Relaxed point defects in BaZnSiO4 (P63)

Each is one defect in a periodic cell, named by the atoms that it adds and removes. Nearby atoms may have rearranged, and its site needn't be the most stable one. Unless it was free, the lattice is the bulk crystal's, which may come from another functional.

O in place of one Ba atom (Ba17O73Si18Zn18, charge +1, atomic moments summing to 0.9 μB), relaxed in r2SCAN:
126
Lattice="9.0965 0 -8.7279 -4.5482 7.8778 -8.7279 4.5482 7.8778 8.7279" pbc="T T T"
Ba 4.521 7.858 -15.3
Si 5.727 10.657 -13.703
Si 6.127 5.262 -13.647
Si 1.429 7.85 -13.647
O 5.974 6.783 -13.065
O 2.809 7.139 -13.131
O 4.619 9.703 -13.03
O 7.283 8.724 -11.116
Ba 4.579 7.81 -10.994
O 3.605 5.206 -10.855
O 7.885 13.301 -10.896
O 2.737 9.724 -10.689
O 7.431 6.49 -9.661
Si 7.507 8.125 -9.595
Si 7.477 2.478 -9.536
Si 3.2 5.212 -9.271
Si 7.635 13.139 -9.296
Si -1.544 8.056 -9.246
Si 2.926 10.442 -9.235
O 6.227 3.437 -9.109
O 1.82 6.064 -9.076
O 4.302 11.315 -9.122
O -1.507 6.441 -8.999
Zn 6.228 5.3 -8.883
O 7.577 11.552 -8.931
O 6.225 13.839 -8.874
O 3.019 3.662 -8.804
O -0.108 8.7 -8.805
O 6.234 8.634 -8.701
O 7.588 1.162 -8.578
O 8.864 13.916 -8.553
O 4.452 5.927 -8.474
O -2.816 8.76 -8.483
Zn 5.961 10.54 -8.503
Zn 1.59 7.849 -8.35
O 2.938 9.233 -8.148
Ba 4.713 2.538 -6.89
Ba 9.015 10.488 -6.859
Ba 0.131 10.591 -6.829
Ba 0.033 5.263 -6.742
Ba 4.602 13.13 -6.678
Ba 4.583 7.875 -6.577
O 9.475 3.239 -6.5
O 1.725 7.326 -6.465
O 10.058 7.733 -6.487
O 5.857 10.693 -6.53
O 8.678 4.484 -6.385
O 7.222 4.224 -6.329
O -2.138 9.712 -5.443
O 4.892 4.662 -5.181
O 6.612 6.644 -5.119
O 10.91 9.528 -5.074
Si 1.55 2.698 -4.966
Si 6.455 5.054 -4.97
Si 10.629 7.914 -4.958
Si 1.506 7.808 -4.928
Si 6.055 10.53 -4.921
Si 1.565 13.063 -4.871
O 2.936 1.847 -4.846
O 1.521 9.435 -4.764
O 0.131 12.306 -4.65
O 9.276 12.313 -4.732
O 5.951 1.562 -4.568
O 7.467 9.756 -4.649
O 1.731 4.248 -4.497
O 0.035 7.243 -4.475
Zn -1.689 8.116 -4.26
O 4.819 9.639 -4.316
O 6.072 12.029 -4.267
O 4.677 14.951 -4.304
O 10.625 4.108 -4.172
O -1.696 4.487 -4.237
Zn 3.328 5.277 -4.138
O 2.75 7.146 -4.086
Zn 7.62 7.899 -4.113
O 2.749 12.295 -4.052
Zn 3.048 10.377 -4.008
Zn 7.654 13.135 -4.043
O 9.518 7.554 -3.86
Zn 7.456 2.494 -3.795
O 7.112 4.402 -3.656
Ba 0.223 5.391 -2.498
Ba 9.035 10.445 -2.487
Ba 4.585 2.561 -2.36
Ba 0.076 10.649 -2.403
Ba 9.154 5.394 -2.26
O 11.657 9.762 -2.301
Ba 4.564 13.189 -2.287
O 3.695 5.081 -2.183
O 7.193 7.898 -2.202
O 2.804 0.458 -2.12
Ba 4.453 7.877 -2.093
O 2.768 9.976 -2.091
O -0.195 3.252 -0.874
Si 3.21 5.26 -0.617
O 1.895 6.215 -0.619
Si 7.558 7.919 -0.613
Si 2.916 10.429 -0.531
O 8.972 8.7 -0.361
O 6.164 3.516 -0.301
O -0.156 8.676 -0.342
O 4.297 11.285 -0.326
O 1.616 11.351 -0.179
O 7.724 6.391 -0.075
O 2.932 3.781 0.016
O 6.3 8.644 0.122
Zn 1.301 2.792 0.211
O 4.394 6.059 0.18
Zn 10.616 7.834 0.24
Zn 6.177 5.329 0.327
O 2.948 9.046 0.346
Zn 5.972 10.536 0.309
Zn 1.569 13.217 0.31
Zn 1.43 7.773 0.352
O 10.428 7.712 2.191
Ba 4.654 7.951 2.157
O 5.563 10.605 2.223
O 1.893 13.284 2.223
O 6.462 5.102 2.27
O 2.914 7.127 4.049
O 6.014 6.749 4.336
Zn 3.041 5.296 4.615
O 4.93 9.821 4.623
Zn 7.512 7.945 4.671
Zn 3.128 10.484 4.705
Ba 4.6 7.865 6.495

O in place of one Zn atom (Ba18O73Si18Zn17, charge +2), loosely relaxed in r2SCAN:
126
Lattice="9.0965 0 -8.7279 -4.5482 7.8778 -8.7279 4.5482 7.8778 8.7279" pbc="T T T"
Ba 4.571 7.806 -15.258
Si 6.108 5.286 -13.687
Si 1.513 7.777 -13.744
Si 6.278 10.557 -13.748
O 4.929 9.961 -13.119
O 5.989 6.75 -12.962
O 2.779 7.219 -12.876
O 6.653 11.943 -12.687
O 2.831 10.124 -11.007
O 7.356 2.436 -10.861
O 3.661 5.253 -10.884
Ba 4.563 7.898 -10.938
O 7.382 8.407 -10.893
Si 3.101 5.176 -9.356
Si -1.557 7.963 -9.354
Si 2.944 10.455 -9.415
Si 7.552 7.954 -9.337
Si 7.711 13.067 -9.327
Si 7.513 2.606 -9.245
O 1.668 5.942 -9.178
O 7.543 6.323 -9.209
O -1.548 6.357 -9.066
O 4.292 11.323 -9.085
O 7.432 11.482 -9.132
O -0.092 8.614 -9.046
O 8.883 3.431 -8.91
O 8.942 8.589 -8.763
O 6.205 3.424 -8.719
O 7.641 1.105 -8.608
O 6.241 8.553 -8.561
O 3.043 9.024 -8.627
Zn 1.581 7.755 -8.529
O -2.75 8.662 -8.472
Zn 5.917 10.451 -8.513
Zn 6.062 5.347 -8.427
O 4.213 5.922 -8.427
O 8.736 13.654 -8.203
Ba 0.059 10.337 -6.986
Ba 9.043 5.408 -6.887
Ba 4.41 2.768 -6.791
Ba -0.015 5.247 -6.777
Ba 8.911 10.595 -6.835
Ba 4.577 13.113 -6.823
O 1.403 7.539 -6.589
Ba 4.52 7.884 -6.56
O 5.986 10.798 -6.561
O -2.672 5.597 -6.524
O 6.38 5.741 -6.523
O 6.346 15.102 -6.535
O 1.728 12.719 -6.399
O 6.093 1.533 -4.955
Si 1.469 2.701 -4.987
Si 6.174 5.335 -4.96
Si 1.467 7.816 -4.981
Si 10.563 7.859 -4.98
O -1.555 9.589 -4.887
Si 6.018 10.63 -4.935
O -0.297 12.371 -4.916
Si 1.39 13.077 -4.873
O 1.419 9.435 -4.754
O 10.463 9.491 -4.785
O 9.235 12.375 -4.805
O 2.859 1.891 -4.711
O 4.793 4.493 -4.748
O 7.484 4.463 -4.509
O 9.202 7.089 -4.53
O 4.697 9.8 -4.451
O 7.37 9.814 -4.53
O 4.625 15.017 -4.537
O 1.581 4.233 -4.439
O -1.73 4.423 -4.391
O 2.877 7.222 -4.406
O 0.198 7.048 -4.3
O 6.012 12.14 -4.31
Zn 7.567 2.555 -4.201
Zn 3.149 5.329 -4.101
O 6.066 6.742 -4.135
Zn -1.529 7.845 -4.027
Zn 7.545 7.97 -4.026
Zn 2.93 10.378 -4.02
Zn 7.641 13.182 -4.028
O 2.257 12.218 -3.838
Ba 4.531 2.639 -2.504
Ba 0.003 5.104 -2.406
Ba 8.937 5.379 -2.381
Ba 0.048 10.498 -2.393
Ba 9.122 10.538 -2.405
Ba 4.435 13.207 -2.388
O 2.699 0.351 -2.211
O 3.592 5.309 -2.202
Ba 4.547 7.865 -2.214
O 7.827 8.057 -2.077
O 2.731 9.945 -2.129
O -0.413 13.224 -1.921
Si 3.134 5.22 -0.638
O 10.886 6.064 -0.623
Si 2.931 10.43 -0.587
Si 7.619 7.893 -0.472
O 1.702 5.983 -0.417
O 4.29 11.32 -0.415
O 6.161 3.425 -0.292
O 3.039 3.626 -0.307
O 7.515 11.468 -0.268
O 7.579 6.289 -0.12
O 1.616 11.278 -0.117
O 6.208 8.572 -0.021
O 4.281 5.991 0.238
O 3.073 9.035 0.234
Zn 5.924 10.475 0.194
Zn 1.481 2.692 0.332
Zn 1.592 7.802 0.26
Zn 10.686 7.789 0.321
O 8.917 8.562 0.253
Zn 1.53 13.167 0.292
Zn 6.04 5.24 0.358
O 5.745 10.646 2.138
O 1.595 3.292 2.241
O 1.711 7.454 2.193
Ba 4.469 7.943 2.154
O 5.894 6.763 4.202
O 4.772 9.774 4.422
O 2.787 7.445 4.59
Zn 7.448 7.933 4.591
Zn 2.955 10.398 4.627
O 3.22 4.978 4.68
Ba 4.497 7.966 6.476

O in place of one Zn atom (Ba18O73Si18Zn17, charge -2), loosely relaxed in r2SCAN:
126
Lattice="9.0965 0 -8.7279 -4.5482 7.8778 -8.7279 4.5482 7.8778 8.7279" pbc="T T T"
Ba 4.522 7.896 -15.284
Si 6.179 5.308 -13.668
Si 5.959 10.358 -13.674
Si 1.485 7.856 -13.604
O 4.73 9.48 -13.018
O 2.804 7.16 -12.945
O 6.086 6.556 -12.629
O 7.17 2.63 -10.855
Ba 4.505 7.801 -10.855
O 7.131 8.657 -10.852
O 3.37 5.07 -10.831
O 2.717 9.976 -10.818
O 7.837 13.135 -10.746
O 7.516 6.396 -9.425
Si -1.529 7.914 -9.391
Si 7.534 8.032 -9.398
Si 7.517 2.644 -9.272
Si 2.966 10.403 -9.267
Si 3.088 5.139 -9.217
Si 7.63 13.08 -9.151
O 4.366 11.233 -9.126
O 8.92 3.433 -9.022
O 1.695 5.954 -8.974
O -0.081 8.571 -9.015
O 1.68 11.283 -8.791
O 6.228 13.859 -8.819
O 7.668 1.099 -8.749
O 2.972 3.615 -8.641
O 7.5 11.539 -8.628
O 6.28 3.421 -8.547
O 4.332 5.949 -8.526
O -2.748 8.542 -8.513
Zn 6.222 5.366 -8.405
O 6.355 8.548 -8.38
O 3.057 8.994 -8.424
O 8.871 13.853 -8.438
Zn 1.55 7.77 -8.332
Zn 5.932 10.431 -8.328
Ba -0.084 5.093 -6.87
Ba -0.075 10.317 -6.859
Ba 9.054 10.357 -6.797
Ba 4.649 13.135 -6.781
Ba 4.59 2.523 -6.738
Ba 9.403 5.235 -6.57
O 10.097 2.671 -6.52
O 6.664 5.674 -6.513
Ba 4.602 7.822 -6.512
O -2.657 5.952 -6.42
O 1.158 7.508 -6.42
O 5.343 10.507 -6.427
O 0.347 12.296 -5.051
Si 1.723 13.249 -5.144
Si 1.404 2.678 -4.977
Si 6.264 5.301 -4.972
O 4.832 4.511 -4.89
Si 10.605 8.006 -4.927
O -1.75 9.482 -4.9
Si 5.906 10.561 -4.895
O 9.306 12.373 -4.87
O 2.84 1.917 -4.785
O 1.615 4.297 -4.829
Si 1.439 7.836 -4.845
O 7.294 9.717 -4.782
O 1.483 9.463 -4.659
O 5.998 1.58 -4.575
O -1.628 4.362 -4.625
O 10.366 9.596 -4.598
O 6.142 12.137 -4.535
O 2.93 12.376 -4.524
O 9.318 7.142 -4.369
O 2.902 7.216 -4.419
O 4.664 15.011 -4.361
O 7.483 4.429 -4.329
Zn 3.163 5.291 -4.254
O 10.673 3.892 -4.23
O 6.059 6.737 -4.216
Zn 7.574 7.93 -4.051
Zn 7.728 13.148 -4.083
Zn 7.608 2.53 -3.97
O 0.336 2.145 -3.871
O 0.247 7.186 -3.947
Zn -1.573 7.84 -3.882
O 4.752 9.92 -3.928
Zn 2.895 10.513 -3.911
Ba -0.421 10.809 -2.765
Ba 0.075 4.98 -2.48
Ba 4.54 2.585 -2.417
Ba 9.517 5.255 -2.438
Ba 9.056 10.542 -2.392
Ba 4.594 13.043 -2.429
O 3.136 5.043 -2.309
O 2.743 0.46 -2.21
Ba 4.605 7.841 -2.235
O 7.353 8.447 -2.183
O 2.348 10.889 -2.049
Si 3.066 5.135 -0.679
Si 7.596 7.919 -0.657
O 7.665 6.298 -0.595
Si 2.937 10.573 -0.561
O 4.468 11.17 -0.505
O 3.025 14.164 -0.486
O 3.025 8.962 -0.273
O 3.024 3.591 -0.153
O 1.712 5.928 -0.225
O 4.378 5.976 -0.193
O 8.986 8.635 -0.17
O -0.128 8.661 -0.248
Zn 6.166 5.318 0.203
Zn 1.527 7.812 0.152
O 6.308 8.454 0.19
Zn 1.43 2.557 0.295
Zn 10.687 7.857 0.284
Zn 5.964 10.337 0.388
Zn 1.575 13.234 0.448
O 2.032 11.345 0.559
O 6.617 5.757 2.056
Ba 4.384 7.646 2.076
O 10.656 7.67 2.237
O 1.497 7.806 2.167
O 5.335 10.313 2.26
O 3.985 4.939 2.583
O 5.99 6.764 4.365
O 2.928 7.607 4.407
Zn 7.481 7.976 4.613
Zn 2.98 10.361 4.669
Ba 4.494 7.707 6.432

O in place of one Zn atom (Ba18O73Si18Zn17, charge +1, atomic moments summing to 0.9 μB), loosely relaxed in r2SCAN:
126
Lattice="9.0965 0 -8.7279 -4.5482 7.8778 -8.7279 4.5482 7.8778 8.7279" pbc="T T T"
Ba 4.592 7.798 -15.228
Si 6.256 10.533 -13.763
Si 6.121 5.289 -13.664
Si 1.521 7.806 -13.726
O 4.92 9.934 -13.091
O 5.996 6.731 -12.904
O 2.773 7.238 -12.842
O 6.784 11.751 -12.606
O 2.788 10.067 -11.006
O 7.334 2.407 -10.876
O 3.654 5.273 -10.878
Ba 4.572 7.907 -10.938
O 7.439 8.459 -10.908
Si 3.094 5.176 -9.352
Si -1.589 7.949 -9.36
Si 7.546 7.974 -9.355
Si 2.922 10.459 -9.431
Si 7.518 2.611 -9.266
O 7.516 6.338 -9.256
O 1.66 5.942 -9.171
O 7.382 11.464 -9.161
Si 7.725 13.053 -9.203
O 4.277 11.328 -9.138
O 8.886 3.45 -8.961
O -0.123 8.589 -9.033
O 6.215 3.434 -8.729
O 8.908 8.583 -8.701
O 7.664 1.125 -8.597
O 6.205 8.548 -8.606
O 3.026 9.047 -8.603
Zn 1.575 7.765 -8.539
O -2.797 8.659 -8.509
Zn 5.879 10.444 -8.524
Zn 6.06 5.361 -8.43
O 4.2 5.903 -8.398
O 8.663 13.452 -7.928
Ba 0.082 10.348 -6.996
Ba 9.042 5.459 -6.919
Ba 4.616 13.152 -6.855
Ba 4.418 2.791 -6.803
Ba -0.018 5.25 -6.798
Ba 8.884 10.633 -6.831
O 1.433 7.535 -6.591
Ba 4.52 7.898 -6.557
O 5.919 10.757 -6.555
O -2.637 5.634 -6.492
O 6.384 5.738 -6.516
O 6.371 15.146 -6.51
O 1.841 12.71 -6.414
O -1.662 9.449 -5.104
Si 1.466 2.697 -5.012
Si 1.467 7.813 -4.983
Si 10.558 7.879 -5
O -0.204 12.306 -4.971
O 6.08 1.562 -4.928
Si 6.181 5.352 -4.943
Si 5.999 10.63 -4.926
Si 1.416 13.047 -4.896
O 10.44 9.51 -4.827
O 9.245 12.38 -4.783
O 2.853 1.883 -4.738
O 4.803 4.498 -4.737
O 1.403 9.428 -4.746
O 9.19 7.105 -4.573
O 1.592 4.224 -4.452
O 7.489 4.491 -4.467
O 7.363 9.826 -4.533
O 4.633 15.035 -4.529
O -1.723 4.414 -4.379
O 2.876 7.22 -4.396
O 4.698 9.801 -4.396
O 0.198 7.03 -4.324
O 6.016 12.152 -4.329
Zn 7.574 2.576 -4.181
Zn 3.153 5.326 -4.103
O 6.056 6.77 -4.137
Zn -1.521 7.848 -4.032
Zn 7.549 7.982 -4.014
Zn 2.919 10.374 -4.008
Zn 7.643 13.202 -4.038
O 2.309 12.234 -3.839
Ba 4.52 2.623 -2.508
Ba 0.004 5.112 -2.416
Ba 9.103 5.395 -2.405
Ba 0.03 10.608 -2.41
Ba 9.143 10.566 -2.434
Ba 4.427 13.23 -2.391
O 2.702 0.333 -2.226
O 3.588 5.293 -2.195
Ba 4.527 7.87 -2.211
O 7.945 8.083 -2.082
O 2.677 9.93 -2.124
O -0.332 13.291 -1.721
Si 3.127 5.218 -0.629
Si 2.924 10.428 -0.592
O 10.913 6.076 -0.527
Si 7.655 7.887 -0.492
O 4.293 11.309 -0.458
O 1.709 6.016 -0.429
O 6.137 3.433 -0.327
O 3.012 3.629 -0.286
O 7.508 11.462 -0.288
O 2.944 14.22 -0.341
O 7.593 6.274 -0.185
O 6.226 8.56 -0.078
O 1.626 11.277 -0.088
O 4.289 5.975 0.244
O 3.097 9.033 0.227
Zn 5.918 10.457 0.171
Zn 1.581 7.842 0.261
O 8.904 8.54 0.322
Zn 1.473 13.168 0.334
Zn 1.456 2.69 0.365
Zn 6.062 5.24 0.354
Zn 10.701 7.831 0.357
O 5.745 10.654 2.114
O 1.741 7.453 2.186
Ba 4.463 7.915 2.154
O 1.489 3.34 2.266
O 5.905 6.742 4.163
O 4.765 9.773 4.392
O 3.199 4.94 4.537
O 2.757 7.481 4.617
Zn 7.439 7.925 4.567
Zn 2.941 10.38 4.599
Ba 4.49 7.972 6.458

O in place of one Zn atom (Ba18O73Si18Zn17, charge -1, atomic moments summing to 0.8 μB), loosely relaxed in r2SCAN:
126
Lattice="9.0965 0 -8.7279 -4.5482 7.8778 -8.7279 4.5482 7.8778 8.7279" pbc="T T T"
Ba 4.534 7.902 -15.268
Si 6.175 5.309 -13.669
Si 5.969 10.419 -13.684
Si 1.471 7.846 -13.609
O 4.756 9.551 -12.985
O 2.794 7.162 -12.944
O 6.053 6.57 -12.647
O 7.187 2.52 -10.866
O 3.347 5.069 -10.856
Ba 4.474 7.824 -10.868
O 7.095 8.605 -10.835
O 2.685 10.017 -10.813
O 7.912 13.088 -10.766
O 7.576 6.384 -9.358
Si -1.522 7.911 -9.395
Si 7.55 8.02 -9.378
Si 7.528 2.615 -9.285
Si 2.962 10.411 -9.258
Si 3.106 5.136 -9.239
Si 7.657 13.064 -9.178
O -0.044 8.539 -9.067
O 4.366 11.234 -9.126
O 1.701 5.921 -8.966
O 6.251 13.846 -8.871
O 7.683 1.095 -8.698
O 3.024 3.609 -8.67
O 1.683 11.274 -8.724
O 7.517 11.515 -8.665
O 6.294 3.429 -8.597
O 4.342 5.972 -8.57
O 3.077 8.98 -8.453
Zn 6.208 5.369 -8.417
Zn 1.587 7.743 -8.373
O -2.666 8.559 -8.437
O 8.869 13.848 -8.424
O 6.407 8.55 -8.333
Zn 5.936 10.425 -8.335
Ba -0.083 5.109 -6.868
Ba -0.115 10.155 -6.908
Ba 4.624 2.528 -6.755
Ba 9.061 10.351 -6.796
Ba 4.641 13.134 -6.838
Ba 9.296 5.232 -6.634
O 10.094 2.672 -6.532
O 6.583 5.652 -6.505
Ba 4.604 7.832 -6.515
O -2.642 5.946 -6.421
O 1.157 7.56 -6.444
O 5.342 10.517 -6.441
O 0.315 12.312 -5.06
Si 1.755 13.319 -5.124
Si 1.409 2.691 -4.989
Si 10.593 7.955 -4.958
Si 6.233 5.293 -4.948
Si 1.426 7.854 -4.855
O -1.741 9.538 -4.874
Si 5.901 10.572 -4.908
O 9.307 12.364 -4.877
O 2.842 1.924 -4.799
O 1.603 4.304 -4.785
O 4.81 4.49 -4.829
O 7.291 9.731 -4.783
O 1.462 9.482 -4.663
O 6.008 1.573 -4.591
O -1.633 4.375 -4.591
O 10.399 9.55 -4.62
O 6.128 12.149 -4.551
O 2.892 12.367 -4.539
O 9.28 7.129 -4.406
O 2.875 7.225 -4.405
O 10.683 3.999 -4.331
O 7.472 4.438 -4.323
O 4.644 15.018 -4.347
Zn 3.154 5.303 -4.214
O 6.035 6.738 -4.206
Zn 7.554 7.936 -4.06
Zn 7.725 13.151 -4.108
Zn 7.602 2.539 -3.972
O 0.209 7.198 -3.992
Zn -1.615 7.861 -3.902
O 4.751 9.917 -3.942
Zn 2.901 10.499 -3.908
Ba -0.363 10.687 -2.627
Ba 0.075 5.008 -2.476
Ba 9.529 5.245 -2.459
Ba 4.539 2.596 -2.429
Ba 9.065 10.514 -2.401
Ba 4.624 13.036 -2.425
O 3.201 5.069 -2.266
O 2.687 0.499 -2.188
Ba 4.609 7.845 -2.204
O 7.364 8.427 -2.181
O 2.358 10.839 -2.051
Si 3.075 5.147 -0.641
O 7.679 6.297 -0.571
Si 7.614 7.923 -0.649
Si 2.955 10.568 -0.559
O 4.483 11.167 -0.517
O 3.024 14.162 -0.508
O -0.166 3.415 -0.335
O -0.101 8.694 -0.322
O 1.702 5.931 -0.24
O 9.005 8.628 -0.163
O 3.053 8.965 -0.224
O 3.039 3.607 -0.099
O 4.365 5.981 -0.084
Zn 1.532 7.818 0.139
Zn 6.173 5.315 0.165
O 6.326 8.468 0.192
Zn 1.431 2.557 0.286
Zn 10.7 7.834 0.289
Zn 6.007 10.366 0.354
Zn 1.577 13.24 0.444
O 2.04 11.351 0.544
O 6.511 5.776 2.057
O 1.488 7.769 2.137
Ba 4.398 7.767 2.063
O 10.639 7.632 2.238
O 5.371 10.367 2.226
O 3.871 4.967 2.91
O 5.974 6.785 4.405
O 2.905 7.498 4.373
Zn 7.478 8.011 4.656
Zn 2.973 10.368 4.655
O 4.867 9.976 4.787
Ba 4.443 7.733 6.445

O in place of one Si atom (Ba18O73Si17Zn18, charge -2), loosely relaxed in r2SCAN:
126
Lattice="9.0965 0 -8.7279 -4.5482 7.8778 -8.7279 4.5482 7.8778 8.7279" pbc="T T T"
Ba 4.633 7.912 -15.423
Si 6.121 5.478 -13.754
Si 1.465 7.787 -13.732
Si 6.004 10.517 -13.698
O 4.69 9.693 -13.182
O 6.014 6.889 -12.911
O 2.489 7.16 -12.634
O 7.837 13.192 -11.015
O 7.446 2.406 -10.918
O 3.605 5.163 -10.908
Ba 4.501 7.833 -10.907
O -0.973 8.181 -10.903
O 2.745 9.917 -10.874
Si -1.419 7.904 -9.354
Si 7.578 13.133 -9.406
Si 7.529 2.61 -9.318
Si 3.134 5.208 -9.345
Si 2.97 10.415 -9.337
O 1.746 6.058 -9.17
Si 7.707 7.857 -9.206
O 4.347 11.275 -9.183
O 7.507 6.247 -9.059
O 8.868 3.477 -8.97
O -2.853 8.626 -9.032
O 7.543 11.562 -8.962
O 2.961 3.671 -8.864
O 1.664 11.28 -8.87
O 6.168 3.35 -8.821
O 6.311 8.594 -8.774
O 7.661 1.119 -8.653
O 8.825 13.923 -8.705
O 4.316 5.983 -8.519
O 3.097 9.031 -8.478
Zn 5.995 10.488 -8.523
O -0.237 8.459 -8.369
Zn 6.081 5.213 -8.32
Zn 1.602 7.822 -8.334
O 8.968 8.321 -8.281
Ba 4.626 13.125 -6.872
Ba 4.414 2.726 -6.785
Ba -0.009 5.355 -6.811
Ba -0.126 10.643 -6.778
Ba 9.138 5.335 -6.746
O -2.625 5.878 -6.581
Ba 4.603 7.874 -6.563
Ba 9.056 10.425 -6.618
O 5.702 10.584 -6.571
O 1.914 7.295 -6.459
O 6.522 15.2 -6.485
O 6.468 5.134 -6.404
Si 1.494 7.823 -4.968
Si 5.943 10.564 -4.955
O 9.178 12.703 -5.046
O 5.983 1.538 -4.869
Si 1.421 2.759 -4.92
O 4.47 4.553 -4.873
Si 5.971 5.236 -4.856
O 1.432 9.457 -4.883
Si 1.552 13.151 -4.837
O 4.521 15.014 -4.839
O 8.738 6.601 -4.706
O 0.05 7.141 -4.651
O 0.101 12.405 -4.717
O 2.802 1.946 -4.604
O 7.309 9.775 -4.595
O 10.281 9.95 -4.608
O 10.479 4.191 -4.503
O -1.735 4.593 -4.473
O 6.021 12.116 -4.454
O 5.808 6.788 -4.367
O -1.714 9.857 -4.413
O 1.453 4.249 -4.264
O 4.694 9.749 -4.296
Zn 7.553 7.898 -4.216
Zn 7.494 2.505 -4.058
Zn 7.617 13.187 -4.078
Zn 2.998 5.399 -3.996
O 2.656 7.288 -3.969
Zn -1.522 7.999 -3.962
Zn 2.911 10.374 -3.992
O 2.683 12.294 -4.044
O 6.887 4.326 -3.854
Ba 4.668 2.781 -2.555
Ba 9.012 5.44 -2.54
Ba 9.153 10.426 -2.468
Ba 4.613 13.346 -2.476
Ba -0.154 5.304 -2.416
Ba 0.01 10.667 -2.429
O 3.751 5.284 -2.18
Ba 4.622 7.902 -2.217
O 7.595 8.139 -2.159
O 2.618 9.946 -2.09
O -1.056 8.169 -2.043
Si 3.188 5.227 -0.655
Si 2.922 10.433 -0.563
O 1.766 6.017 -0.548
Si 7.62 7.926 -0.549
O 4.312 11.295 -0.487
O 2.991 14.162 -0.474
O 3.025 3.647 -0.273
O 10.726 6.02 -0.348
O 7.613 6.326 -0.234
O 1.64 11.304 -0.047
O 6.274 8.619 0.072
O 8.962 8.608 0.082
Zn 1.444 2.626 0.154
O 4.333 5.957 0.25
Zn 5.925 10.519 0.238
O 3.092 9.064 0.316
Zn 1.503 13.198 0.296
Zn 6.125 5.276 0.362
Zn 1.717 7.721 0.377
Zn 10.702 7.829 0.373
O 1.496 2.561 2.132
O 2.29 6.777 2.099
Ba 4.696 7.895 2.196
O 5.811 10.789 2.191
O 6.487 5.378 2.313
O 2.172 7.763 3.19
O 2.928 7.221 4.302
O 4.707 9.769 4.356
Zn 2.925 5.301 4.488
O 6.016 6.789 4.517
Zn 2.892 10.464 4.509
Zn 7.529 7.992 4.68
Ba 4.403 7.931 6.435

O in place of one Si atom (Ba18O73Si17Zn18, charge -1, atomic moments summing to 0.9 μB), loosely relaxed in r2SCAN:
126
Lattice="9.0965 0 -8.7279 -4.5482 7.8778 -8.7279 4.5482 7.8778 8.7279" pbc="T T T"
Ba 4.643 7.908 -15.398
Si 6.126 5.43 -13.702
Si 1.47 7.792 -13.739
Si 6.001 10.535 -13.692
O 4.701 9.703 -13.161
O 6.017 6.858 -12.893
O 2.519 7.17 -12.66
O 7.913 13.194 -10.989
O 7.388 2.344 -10.939
O 3.587 5.175 -10.901
Ba 4.479 7.829 -10.907
O -0.997 8.167 -10.897
O 2.716 9.941 -10.882
Si 7.594 13.128 -9.39
Si 7.517 2.604 -9.345
Si 3.12 5.199 -9.339
Si -1.417 7.901 -9.339
Si 2.954 10.423 -9.342
Si 7.69 7.867 -9.221
O 4.33 11.289 -9.196
O 1.731 6.044 -9.15
O 7.52 6.253 -9.069
O 8.87 3.468 -9.036
O -2.854 8.616 -9.005
O 7.533 11.555 -8.965
O 2.965 3.653 -8.878
O 1.652 11.287 -8.866
O 6.17 3.367 -8.845
O 6.282 8.594 -8.817
O 8.819 13.915 -8.652
O 7.666 1.128 -8.65
Zn 5.972 10.488 -8.55
O 4.296 5.981 -8.511
O 3.094 9.033 -8.496
Zn 6.068 5.235 -8.357
O -0.23 8.47 -8.372
Zn 1.604 7.817 -8.333
O 8.927 8.36 -8.275
Ba 4.619 13.13 -6.865
Ba 4.419 2.742 -6.796
Ba -0.012 5.342 -6.813
Ba 9.131 5.279 -6.827
Ba -0.118 10.628 -6.784
Ba 9.013 10.519 -6.704
Ba 4.599 7.877 -6.576
O 5.734 10.585 -6.589
O -2.683 5.791 -6.546
O 1.917 7.297 -6.46
O 6.52 15.203 -6.494
O 6.464 5.194 -6.43
Si 1.497 7.825 -4.971
Si 5.957 10.579 -4.97
O 5.985 1.543 -4.875
Si 1.446 2.749 -4.92
Si 5.992 5.246 -4.873
O 1.448 9.458 -4.873
O 9.228 12.562 -4.876
O 4.504 4.551 -4.838
O 10.41 9.85 -4.762
Si 1.567 13.16 -4.848
O 4.532 15.012 -4.821
O 8.736 6.674 -4.741
O 0.043 7.152 -4.663
O 0.126 12.391 -4.734
O 2.834 1.946 -4.613
O 7.344 9.81 -4.611
O 10.487 4.214 -4.489
O 6.029 12.13 -4.472
O -1.702 4.566 -4.439
O 5.853 6.795 -4.355
O -1.708 9.861 -4.442
O 1.474 4.24 -4.27
O 4.719 9.748 -4.31
Zn 7.511 7.937 -4.195
Zn 7.492 2.501 -4.064
O 2.699 12.303 -4.058
Zn 7.616 13.193 -4.069
Zn 3.013 5.389 -3.984
O 2.649 7.274 -3.966
Zn -1.538 8.002 -3.97
Zn 2.936 10.384 -4.003
O 6.974 4.359 -3.918
Ba 4.641 2.779 -2.548
Ba 9.022 5.423 -2.485
Ba 9.173 10.482 -2.534
Ba 4.619 13.336 -2.474
Ba -0.097 5.353 -2.427
Ba 0.047 10.648 -2.437
Ba 4.604 7.918 -2.216
O 7.669 8.155 -2.173
O 3.733 5.309 -2.149
O -1.032 8.164 -2.054
O 2.652 9.944 -2.098
Si 3.174 5.238 -0.623
Si 7.625 7.932 -0.56
Si 2.924 10.442 -0.568
O 1.754 6.036 -0.486
O 4.306 11.306 -0.462
O 10.735 6.022 -0.368
O 3.002 14.162 -0.436
O 3.011 3.655 -0.26
O 7.597 6.324 -0.272
O 1.626 11.308 -0.085
O 6.258 8.614 0.031
Zn 1.44 2.619 0.146
O 8.952 8.596 0.115
Zn 5.925 10.517 0.231
O 4.31 5.959 0.301
O 3.073 9.075 0.324
Zn 1.505 13.196 0.295
Zn 6.114 5.282 0.363
Zn 1.667 7.775 0.368
Zn 10.705 7.834 0.367
O 1.454 2.61 2.133
O 2.207 6.856 2.135
Ba 4.693 7.919 2.193
O 5.815 10.769 2.192
O 6.497 5.421 2.305
O 1.843 7.531 3.369
O 2.853 7.181 4.316
O 4.748 9.741 4.374
O 5.995 6.796 4.513
Zn 2.958 10.471 4.518
Zn 2.982 5.241 4.55
Zn 7.525 7.988 4.673
Ba 4.43 7.923 6.456
